Relaxed structures from a DFT study of H2S adsorbed on bare rutile GeO2(110)

They can include metastable forms and reference structures, such as a clean host or a free molecule. Learned potentials proposed many of the starting structures, and made any amorphous part.

A slab (Ge48H2O96S), relaxed in r2SCAN+rVV10 with the first 72 atoms held:
147
Lattice="10.6193 0 0 3.3333 10.0826 0 0 0 29" pbc="T T F"
O 6.471 0.84 5
O 8.796 2.521 5
O 11.121 4.201 5
O 2.828 5.881 5
O 5.153 7.562 5
O 7.479 9.242 5
Ge 5.308 0 6.067
Ge 7.633 1.681 6.067
Ge 9.959 3.361 6.067
Ge 12.284 5.041 6.067
Ge 3.99 6.722 6.067
Ge 6.316 8.402 6.067
O 8.778 0.096 6.162
O 4.163 1.584 6.163
O 11.103 1.776 6.162
O 6.489 3.264 6.163
O 2.809 3.457 6.162
O 8.814 4.944 6.163
O 5.135 5.137 6.162
O 11.139 6.625 6.163
O 7.46 6.818 6.162
O 2.846 8.305 6.163
O 9.786 8.498 6.162
O 5.171 9.986 6.163
Ge 10.618 0 6.459
Ge 2.324 1.68 6.459
Ge 4.649 3.361 6.459
Ge 6.975 5.041 6.459
Ge 9.3 6.722 6.459
Ge 11.626 8.402 6.459
O 6.47 0.84 7.44
O 8.796 2.52 7.44
O 11.121 4.2 7.44
O 2.827 5.881 7.44
O 5.153 7.561 7.44
O 7.478 9.242 7.44
O 10.617 0 8.256
O 2.323 1.68 8.256
O 4.649 3.361 8.256
O 6.974 5.041 8.256
O 9.299 6.722 8.256
O 11.625 8.402 8.256
Ge 6.47 0.84 9.282
Ge 8.795 2.52 9.282
Ge 11.121 4.2 9.282
Ge 2.827 5.881 9.282
Ge 5.152 7.561 9.282
Ge 7.478 9.242 9.282
O 8.347 0.692 9.391
O 4.593 0.988 9.39
O 10.672 2.372 9.391
O 6.918 2.668 9.39
O 2.378 4.053 9.391
O 9.244 4.349 9.39
O 4.704 5.733 9.391
O 11.569 6.029 9.39
O 7.029 7.413 9.391
O 3.276 7.71 9.39
O 9.355 9.094 9.391
O 5.601 9.39 9.39
Ge 1.161 0.84 9.512
Ge 3.486 2.52 9.512
Ge 5.811 4.201 9.512
Ge 8.137 5.881 9.512
Ge 10.462 7.562 9.512
Ge 12.788 9.242 9.512
O 10.617 -0.001 10.677
O 2.323 1.68 10.677
O 4.649 3.36 10.677
O 6.974 5.041 10.677
O 9.3 6.721 10.677
O 11.625 8.402 10.677
O 2.825 5.885 11.243
O 5.152 7.562 11.249
O 7.475 9.245 11.243
O 6.495 0.85 11.255
O 8.798 2.518 11.275
O 11.103 4.179 11.254
Ge 5.317 0.007 12.388
Ge 12.273 5.033 12.387
Ge 3.991 6.716 12.411
Ge 6.319 8.399 12.411
O 4.201 1.534 12.52
Ge 7.658 1.702 12.482
O 6.518 3.221 12.547
Ge 9.929 3.345 12.483
O 2.776 3.508 12.525
O 8.845 4.903 12.548
O 5.094 5.191 12.533
O 11.173 6.572 12.519
O 7.421 6.872 12.533
O 2.888 8.255 12.539
O 9.747 8.548 12.524
O 5.205 9.93 12.539
O 8.753 0.137 12.56
Ge 2.329 1.681 12.613
O 11.071 1.812 12.56
Ge 4.649 3.361 12.641
Ge 6.974 5.04 12.648
Ge 9.298 6.722 12.642
Ge 11.622 8.396 12.611
Ge 3.332 10.081 12.632
O 6.448 0.828 13.652
O 11.145 4.212 13.651
O 2.826 5.885 13.663
O 5.152 7.561 13.669
O 7.473 9.245 13.664
O 8.793 2.521 13.758
O 2.364 1.673 14.454
O 4.637 3.368 14.489
O 6.956 5.061 14.488
O 9.292 6.743 14.487
O 11.618 8.358 14.451
O 3.351 10.057 14.52
Ge 6.464 0.821 15.434
Ge 11.137 4.205 15.434
Ge 2.829 5.888 15.456
Ge 5.153 7.559 15.458
Ge 7.469 9.241 15.457
O 8.288 0.672 15.659
Ge 1.212 0.893 15.739
O 10.711 2.426 15.678
O 6.902 2.576 15.732
O 9.329 4.341 15.678
Ge 12.717 9.208 15.735
O 4.621 0.926 15.762
Ge 8.793 2.525 15.803
O 2.354 4.111 15.753
Ge 5.822 4.181 15.847
O 4.657 5.799 15.78
Ge 8.154 5.857 15.849
O 11.618 5.983 15.76
O 6.979 7.476 15.78
O 3.31 7.687 15.76
O 9.306 9.135 15.755
O 5.609 9.35 15.763
Ge 3.507 2.534 15.867
Ge 10.439 7.544 15.865
O 10.604 0.006 16.932
O 2.325 1.67 16.905
O 4.651 3.374 16.941
O 6.995 5.007 16.914
O 9.284 6.721 16.939
O 11.63 8.398 16.902
H 10.138 0.621 17.56
S 9.032 2.434 18.074
H 7.752 2.129 18.348
